Relaxed structures: amorphous Sb16Ge13S71

A learned potential made each cell by melting and quenching, and DFT then relaxed it at 0 K.

A cell of the glass, with its volume free (13 Ge, 71 S and 16 Sb atoms), relaxed in r2SCAN+rVV10:
100
Lattice="14.0616 0 0 0 14.0616 0 0 0 14.0616" pbc="T T T"
S 5.401 5.799 0.127
Ge 10.818 6.055 0.118
S 13.654 8.827 0.114
Ge 4.695 11.949 0.309
S 9.468 12.222 0.259
S 1.516 0.442 0.546
S 12.229 1.417 0.592
S 9.255 4.553 0.687
S 10.359 10.441 0.69
S 6.321 2.909 1.748
S 8.758 1.028 1.845
Ge 4.825 4.557 1.924
S 10.893 7.251 2.013
S 4.333 8.554 2.013
Ge 12.941 8.087 2.092
Ge 10.782 1.851 2.161
S 2.765 3.768 2.233
Sb 3.022 1.268 2.365
S 10.28 4.035 2.403
S 4.835 12.32 2.518
S 0.636 6.867 2.73
Sb 8.616 12.799 2.726
S 5.933 7.623 2.904
S 1.633 10.673 2.856
Ge 3.8 10.44 3.177
S 5.933 1.923 3.519
S 10.894 12.356 3.472
S 5.163 5.918 3.724
S 1.068 1.125 3.835
S 12.789 9.49 3.802
S 11.582 1.748 4.257
Sb 1.028 8.75 4.304
Sb 8.009 2.48 4.789
S 7.411 10.5 4.848
Ge 10.71 13.913 5.04
S 8.459 0.06 5.367
S 4.239 10.248 5.392
Sb 1.762 13.345 5.379
S 5.794 11.563 5.552
S 13.38 12.262 5.641
S 4.19 0.55 5.739
Sb 0.01 4.308 5.811
S 12.381 6.246 5.833
S 8.557 5.871 6.021
Sb 3.873 4.022 6.232
S 1.907 5.68 6.294
S 10.277 9.133 6.269
S 13.25 7.837 6.684
Ge 8.273 9.895 6.799
S 12.01 13.292 6.764
S 6.666 2.751 6.858
S 10.634 3.527 7.009
S 5.071 5.918 7.299
Ge 7.034 4.909 7.374
S 1.278 0.255 7.603
Ge 3.41 0.896 7.744
Sb 10.041 5.8 7.99
S 8.875 11.73 7.987
S 12.09 2.598 8.131
S 6.896 8.752 8.085
Sb 11.061 10.526 8.18
S 13.693 3.887 8.262
S 1.976 11.247 8.313
S 3.491 3.012 8.43
S 13.527 7.265 8.739
S 2.035 9.279 8.806
S 9.449 0.984 9.049
S 4.65 13.74 9.204
S 8.066 5.095 9.328
S 0.022 9.016 9.508
S 10.199 8.834 9.794
S 2.273 5.952 10.027
Ge 3.264 12.196 9.978
Sb 7.909 9.708 10.154
S 4.734 10.596 10.503
Sb 10.67 2.403 10.666
Sb 8.478 13.586 10.748
S 4.098 6.35 10.887
S 10.474 12.185 11.186
S 12.58 0.999 11.257
S 1.723 12.9 11.42
S 2.863 2.083 11.492
S 12.973 5.904 11.65
S 7.195 7.711 11.561
Sb 1.151 7.06 11.961
S 4.533 2.981 12.28
S 10.284 7.356 12.441
S 9.218 1.148 12.518
Ge 3.872 5.066 12.742
Sb 4.556 9.339 12.657
Ge 2.778 0.271 12.804
Sb 11.998 10.153 12.837
Sb 11.392 13.773 12.992
S 8.485 8.231 13.071
S 4.928 13.897 13.31
S 12.644 4.954 13.44
S 1.826 5.282 13.522
S 13.14 12.209 13.602
S 6.383 10.655 13.726
S 2.907 10.774 13.839

A cell of the glass, with its volume free (13 Ge, 71 S and 16 Sb atoms), relaxed in r2SCAN+rVV10:
100
Lattice="13.8487 0 0 0 13.8487 0 0 0 13.8487" pbc="T T T"
Ge 7.72 8.175 0.017
S 13.065 8.674 0.076
S 9.536 13.78 0.114
S 4.621 8.678 0.177
S 4.26 4.826 0.344
Ge 0.538 0.894 0.36
S 2.654 1.519 0.631
S 5.35 3.241 0.643
S 10.427 6.137 1.12
Sb 12.189 3.362 1.273
S 0.398 4.746 1.335
Sb 11.1 8.507 1.515
S 6.653 0.302 1.586
Sb 8.594 1.854 1.722
S 2.04 9.353 1.681
Ge 3.217 11.246 1.826
Sb 10.606 12.71 1.921
S 3.752 5.781 2.109
S 13.125 1.248 2.161
S 7.383 7.624 2.174
Sb 4.98 8.133 2.581
S 8.741 11.142 2.581
S 9.948 5.229 2.876
S 5.329 0.93 3.008
S 1.898 12.59 2.965
S 4.997 10.981 3.193
Sb 0.512 10.281 3.43
S 9.894 0.673 3.538
S 11.638 4.231 3.549
S 7.81 3.109 3.915
S 2.671 2.899 4.043
S 13.196 7.78 4.016
Sb 1.593 5.2 4.371
Ge 9.54 10.66 4.569
S 5.98 0.017 4.723
Sb 5.183 4.417 4.756
S 11.635 11.451 4.896
S 9.661 8.461 4.955
Sb 3.482 11.767 5.143
S 2.023 9.822 5.305
S 0.539 0.32 5.466
Sb 7.959 1.333 5.465
Ge 11.837 8.316 5.65
S 7.019 6.033 5.682
Ge 1.478 2.326 5.823
S 3.513 5.909 5.796
S 8.032 11.615 5.972
S 0.15 4.063 6.087
S 5.521 8.885 6.327
S 12.18 10.351 6.546
S 5.761 3.014 6.866
S 4.938 10.743 7.016
S 11.514 0.055 7.343
S 11.552 6.864 7.334
Ge 7.136 4.683 7.422
S 9.221 3.883 7.52
Ge 13.738 0.019 7.585
S 1.322 7.561 7.705
S 8.681 10.735 7.718
S 2.495 1.962 7.82
Sb 7.409 8.337 7.784
S 0.536 11.957 8.477
S 0.639 1.829 8.71
Ge 13.288 7.12 8.74
Sb 2.228 5.591 9.021
Sb 2.895 12.448 9.044
S 8.639 0.487 9.242
S 6.394 5.922 9.18
Ge 10.835 0.744 9.329
Ge 9.72 3.967 9.691
S 13.754 5.142 9.725
S 11.558 2.788 9.908
S 6.35 9.209 9.869
S 5.334 1.524 9.989
Sb 8.476 11.942 10.03
S 3.15 10.293 10.202
S 9.899 6.128 10.326
S 12.829 8.457 10.472
S 8.217 9.467 10.642
S 10.883 11.633 10.645
S 4.765 3.326 10.695
S 2.741 3.341 10.954
Ge 7.818 5.638 10.993
S 8.092 3.417 11.113
S 2.766 7.016 11.07
S 6.098 12.449 11.055
S 11.642 13.464 11.071
S 2.487 13.75 11.087
S 1.62 10.257 11.562
S 6.129 0.474 11.666
Sb 12.929 6.812 12.295
S 13.739 2.353 12.606
S 1.633 6.414 12.613
Ge 2.072 12.181 12.576
S 6.875 6.308 12.837
S 9.724 8.89 13.299
Sb 1.882 3.661 13.449
S 6.237 9.794 13.494
S 0.178 12.608 13.696
S 3.944 12.181 13.809

A cell of the glass, with its volume free (13 Ge, 71 S and 16 Sb atoms), relaxed in r2SCAN+rVV10:
100
Lattice="13.9699 0 0 0 13.9699 0 0 0 13.9699" pbc="T T T"
S 13.004 1.711 0.133
Ge 13.034 13.461 0.337
S 11.008 12.638 0.398
S 1.367 8.281 0.495
S 4.055 0.912 0.573
S 9.264 2.005 0.678
Sb 1.724 11.619 0.731
S 2.443 1.982 0.854
S 11.583 6.056 1.324
S 0.675 4.593 1.409
Ge 10.126 0.242 1.715
S 8.593 8.028 1.682
Ge 7.988 5.863 1.81
S 11.986 9.627 2.037
Sb 2.996 4.891 2.233
S 0.273 12.965 2.159
Ge 10.703 7.832 2.323
Sb 3.566 8.726 2.275
S 6.365 10.723 2.496
S 5.417 12.504 2.65
S 8.917 12.675 2.74
S 6.044 5.749 2.908
Sb 13.47 6.103 2.905
S 6.125 1.996 3.108
S 11.48 1.293 3.216
S 9.184 4.539 3.156
S 2.073 10.378 3.431
Sb 1.281 1.936 3.707
S 2.748 6.899 3.661
S 5.605 9.402 3.889
Sb 7.185 13.866 3.921
S 2.995 0.149 4.186
Sb 7.092 3.975 4.338
S 2.827 3.717 4.392
S 12.972 4.272 4.533
S 10.914 7.587 4.542
Sb 12.593 9.384 4.456
S 10.649 0.761 5.028
S 11.158 11.327 5.035
S 8.794 1.529 5.081
Sb 3.639 11.113 5.305
S 0.24 1.313 5.882
S 6.953 12.369 5.929
Ge 2.088 0.133 6.219
S 12.864 5.354 6.302
Sb 8.007 10.069 6.272
S 3.196 8.895 6.351
S 0.674 6.074 6.894
S 1.884 12.02 6.899
S 5.999 6.673 6.979
Ge 11.401 11.02 7.212
S 9.196 7.201 7.324
S 3.396 1.579 7.394
Sb 6.534 0.866 7.474
S 12.437 9.097 7.574
Ge 4.862 8.485 7.749
S 6.34 10.093 8.127
S 9.389 10.896 8.176
S 12.291 12.866 8.167
S 6.701 3.233 8.26
S 1.281 4.607 8.325
S 7.557 6.415 8.289
S 3.269 4.825 8.462
S 8.743 0.458 8.556
S 10.353 3.55 8.913
Sb 10.708 8.025 9.261
Ge 3.618 0.698 9.432
Ge 8.45 2.483 9.408
S 5.57 13.661 9.426
S 12.379 6.278 9.55
S 3.83 8.309 9.736
S 13.01 12.039 9.878
S 2.052 13.239 10.062
Ge 3.708 6.13 10.285
S 13.674 2.022 10.516
Ge 10.764 5.047 10.508
S 5.721 5.354 10.889
S 9.29 6.637 10.935
S 3.428 2.275 11.001
S 11.36 11.306 10.967
S 11.72 9.38 11.172
Sb 7.558 11.893 11.267
S 10.603 0.576 11.417
S 0.972 9.305 11.449
S 7.685 2.651 11.507
Sb 6.538 8.704 11.594
S 5.344 10.861 11.566
Sb 1.538 0.912 11.818
S 2.295 6.078 12.011
Ge 12.094 2.108 12.055
S 8.502 9.937 12.434
S 11.291 4.139 12.479
S 2.216 8.391 12.593
Ge 8.792 1.101 12.653
S 0.193 12.251 12.815
S 7.482 13.386 13.237
Sb 5.446 5.414 13.34
S 3.592 13.225 13.549
S 7.872 5.013 13.732
S 5.507 7.843 13.718

A cell of the glass, with its volume free (13 Ge, 71 S and 16 Sb atoms), relaxed in r2SCAN+rVV10:
100
Lattice="14.0177 0 0 0 14.0177 0 0 0 14.0177" pbc="T T T"
S 9.715 1.366 0.112
Sb 2.243 4.431 0.234
S 4.38 9.051 0.198
S 1.856 0.359 0.952
S 13.32 4.474 0.97
S 1.5 10.722 1.037
Sb 6.548 11.644 1.001
S 9.753 4.906 1.103
S 1.964 6.79 1.093
Ge 6.048 7.891 1.131
Sb 5.873 3.765 1.16
S 5.404 1.283 1.29
S 12.372 7.62 1.958
Ge 3.443 10.141 1.956
Ge 14.01 6.255 2.19
S 13.124 13.1 2.224
S 1.472 1.844 2.343
S 4.604 12.001 2.411
S 7.988 12.951 2.415
S 8.951 8.652 2.533
S 6.995 9.519 2.492
S 5.708 6.377 2.674
S 10.943 11.034 2.742
Ge 0.58 11.556 2.906
S 3.974 3.899 2.969
S 3.062 2.162 3.571
Sb 12.255 2.389 3.606
Sb 3.226 6.656 3.599
S 10.431 0.724 3.717
S 3.429 9.126 3.913
S 9.95 9.657 3.934
Ge 11.61 12.855 3.891
S 13.853 9.88 4.148
S 0.795 5.805 4.209
S 1.894 12.597 4.367
S 10.791 4.227 4.477
Ge 7.281 12.893 4.558
S 6.137 0.763 4.745
S 6.15 11.236 5.527
S 13.324 1.97 5.742
S 9.129 12.779 5.786
Sb 12.475 6.665 5.928
Sb 0.476 11.352 6.028
S 12.313 12.548 5.974
S 3.845 6.317 6.069
S 9.985 3.376 6.154
S 5.597 7.294 6.358
S 7.169 6.007 6.547
S 4.914 2.924 6.852
Sb 8.155 10.749 6.906
Sb 5.92 0.718 7.207
S 13.936 5.11 7.233
Ge 11.81 2.595 7.268
S 13.381 8.66 7.28
S 3.53 13.894 7.48
S 10.567 6.675 7.562
S 3.422 11.865 7.574
S 0.255 0.088 8.349
S 10.73 1.205 8.607
S 12.791 4.13 8.59
Ge 11.715 8.202 8.639
Ge 7.117 5.432 8.772
S 8.042 12.357 8.802
S 8.223 3.473 8.884
S 6.017 9.436 8.896
Ge 4.341 3.361 8.952
S 2.152 3.314 9.213
S 4.994 5.462 9.444
S 10.511 9.875 9.418
Sb 12.216 13.445 9.471
Sb 3.49 10.755 9.827
S 1.774 7.699 10.027
S 0.186 10.778 9.955
Sb 1.804 0.991 10.073
Ge 6.785 11.108 10.09
S 8.227 6.753 10.231
S 5.246 1.89 10.387
Ge 7.382 2.508 10.713
S 12.461 7.334 10.656
S 5.062 12.256 10.959
S 8.517 0.587 11.143
S 1.555 11.811 11.11
S 2.607 6.356 11.218
S 13.958 1.952 11.393
Sb 6.451 7.996 11.396
S 12.89 0.251 11.741
Sb 10.413 8.744 11.655
Sb 13.98 9.082 11.75
S 7.769 10.092 11.869
S 11.192 4.073 12.06
S 1.11 5.337 12.16
S 7.491 3.793 12.545
S 11.925 10.182 12.833
S 8.147 0.493 13.155
S 2.81 1.155 13.345
S 4.513 4.68 13.346
Ge 9.584 3.507 13.387
S 4.82 0.59 13.521
S 7.468 7.185 13.657
Sb 11.625 5.956 13.894

A cell of the glass, with its volume free (13 Ge, 71 S and 16 Sb atoms), relaxed in r2SCAN+rVV10:
100
Lattice="13.895 0 0 0 13.895 0 0 0 13.895" pbc="T T T"
S 13.237 4.895 0.017
S 2.588 3.389 0.412
S 11.861 8.136 0.366
S 5.706 9.037 0.513
S 3.611 0.248 0.571
S 6.785 7.331 0.633
S 0.952 10.721 0.58
Ge 12.391 2.943 0.707
S 0.078 1.527 1.032
S 3.786 8.503 1.102
S 4.281 12.402 1.319
S 7.443 12.239 1.84
S 0.913 7.553 1.986
Ge 10.209 5.131 2.145
Sb 3.826 4.466 2.184
S 10.878 3 2.366
Ge 0.83 9.691 2.584
S 11.27 13.341 2.58
S 5.662 12.836 2.777
S 11.762 6.412 3.123
S 4.767 2.497 3.309
S 1.557 4.351 3.272
S 8.438 11.178 3.261
S 8.545 5.679 3.519
S 12.7 10 3.461
Ge 1.548 6.472 3.829
S 2.406 10.562 3.903
S 0.535 13.281 3.903
Ge 12.521 12.167 4.008
Ge 9.665 12.924 4.072
S 8.313 0.76 4.211
S 3.648 6.959 4.287
S 6.089 3.659 4.377
Ge 10.201 6.616 4.755
S 5.688 9.495 4.806
Ge 3.507 9.029 5.07
S 0.086 7.127 5.359
S 10.01 8.711 5.424
S 6.394 7.758 5.727
S 11.04 12.192 5.708
Sb 12.588 3.966 5.752
S 1.376 1.776 5.875
Sb 9.188 2.347 5.944
Ge 1.338 13.461 5.99
S 11.574 1.756 6.153
Ge 5.203 3.791 6.448
S 3.355 12.548 6.393
S 10.702 5.389 6.542
S 3.196 4.732 6.683
Sb 8.025 9.174 6.942
S 4.791 1.767 7.201
S 2.902 8.962 7.205
S 6.997 4.745 7.4
Sb 1.22 7.095 7.534
S 0.123 12.375 7.501
S 8.373 0.836 7.694
Sb 2.527 2.611 7.913
S 13.764 4.45 7.916
S 13.174 8.772 8.044
Sb 2.317 11.733 8.476
S 8.453 7.603 8.836
S 5.561 10.4 8.889
S 9.402 11.149 9.012
S 13.297 1.264 9.392
S 10.398 3.459 9.368
S 2.924 0.101 9.499
Sb 10.071 1.009 9.47
S 4.807 6.74 9.47
Sb 7.195 12.14 9.638
Sb 6.56 4.89 9.812
Sb 10.291 8.914 9.854
S 0.148 9.13 9.857
S 4.95 3.043 10.039
Sb 12.739 3.637 10.069
S 3.067 5.978 10.184
Ge 1.172 0.825 10.671
S 11.639 6.485 10.941
S 12.948 10.324 10.907
S 8.148 1.265 11.086
Sb 5.541 9.508 11.231
S 1.713 2.809 11.481
S 10.914 12.614 11.801
S 3.397 10.635 11.867
S 6.846 11.459 11.954
S 0.766 13.061 12.059
S 2.779 6.313 12.211
S 9.451 9.196 12.207
Sb 4.097 3.035 12.416
S 1.27 7.656 12.508
S 11.413 1.859 12.778
S 6.523 6.178 12.782
S 4.912 0.771 12.863
S 11.249 9.625 13.022
Ge 11.585 6.193 13.075
Sb 8.991 1.265 13.351
S 6.273 4.267 13.398
Ge 2.432 9.39 13.413
S 9.617 12.764 13.377
Sb 12.679 13.518 13.485
S 9.652 5.379 13.888

A cell of the glass, with its volume free (13 Ge, 71 S and 16 Sb atoms), relaxed in r2SCAN+rVV10:
100
Lattice="13.8875 0 0 0 13.8875 0 0 0 13.8875" pbc="T T T"
Sb 5.558 4.777 0.016
S 7.52 0.315 0.29
Sb 1.999 0.698 0.32
S 9.622 3.349 0.592
S 7.756 6.004 0.58
S 2.527 6.231 0.743
S 11.123 13.659 0.785
S 13.388 8.403 0.884
S 5.694 8.523 1.155
S 2.809 2.828 1.481
S 4.104 13.478 1.513
Ge 10.69 1.735 1.683
S 12.536 10.084 1.696
S 12.523 6.785 1.827
S 7.223 7.427 1.963
Ge 3.909 7.427 2.055
S 12.51 2.892 2.231
S 0.631 0.04 2.276
Ge 7.565 0.817 2.448
Sb 1.709 11.765 2.537
Ge 4.194 1.534 2.603
S 6.203 2.57 2.719
S 0.007 6.041 3.134
S 5.032 5.91 3.342
S 6.747 12.776 3.254
S 13.511 10.565 3.407
S 9.46 1.274 3.522
S 2.634 8.574 3.467
S 10.235 11.607 3.75
S 3.317 5.033 4.127
Ge 12.72 2.561 4.411
Sb 10.012 9.228 4.45
S 3.533 1.334 4.721
S 7.58 9.696 4.742
Ge 8.219 11.838 4.677
S 13.589 6.937 4.944
S 12.527 0.405 4.957
S 0.847 3.278 5.014
S 2.061 11.886 5.009
Sb 4.25 12.977 5.343
Sb 3.958 8.175 5.49
S 11.407 3.906 5.594
S 7.496 5.218 5.57
S 3.205 5.814 6.026
S 6.65 1.839 6.338
S 8.902 6.455 6.408
Sb 13.495 4.899 6.456
Sb 0.475 0.361 6.635
S 8.434 12.694 6.704
S 10.729 9.556 6.772
Sb 10.947 12.029 6.793
S 2.172 9.277 6.853
Ge 7.25 3.745 7.271
S 0.012 11.912 7.367
S 3.756 13.525 7.721
S 5.854 10.559 7.947
Ge 5.203 1.291 8.001
S 12.813 1.662 8.197
S 4.042 3.2 8.185
S 8.187 7.002 8.263
S 9.134 3.479 8.441
S 2.139 7.92 8.393
S 11.61 6.04 8.533
S 5.644 4.343 8.761
S 4.073 7.608 9.001
S 13.102 9.108 9.178
Ge 9.542 5.506 9.301
S 10.844 12.143 9.305
S 1.06 4.965 9.519
Ge 4.651 9.752 9.59
S 6.615 0.957 9.721
Sb 7.434 11.438 9.755
Sb 13.159 11.536 9.863
S 13.53 1.273 10.05
Ge 13.084 5.97 10.237
S 9.633 9.051 10.313
S 2.76 10.71 10.294
S 5.915 13.208 10.707
S 13.3 8.095 10.972
Sb 0.599 3.203 11.315
S 6.122 9.889 11.283
S 9.466 1.528 11.419
S 9.58 5.509 11.497
S 3.073 3.178 11.832
S 5.058 6.301 12.004
Sb 8.334 7.622 12.008
S 3.344 1.231 12.094
S 12.725 4.736 12.066
Ge 10.313 10.136 12.126
S 6.692 3.405 12.219
Sb 10.917 13.575 12.205
S 12.398 10.838 12.324
Sb 2.84 7.301 12.436
S 9.017 11.929 12.411
Sb 3.611 11.466 12.498
S 1.417 12.383 13.08
S 13.869 1.762 13.218
Ge 8.276 2.157 13.171
S 9.771 8.655 13.718
S 3.058 9.392 13.756
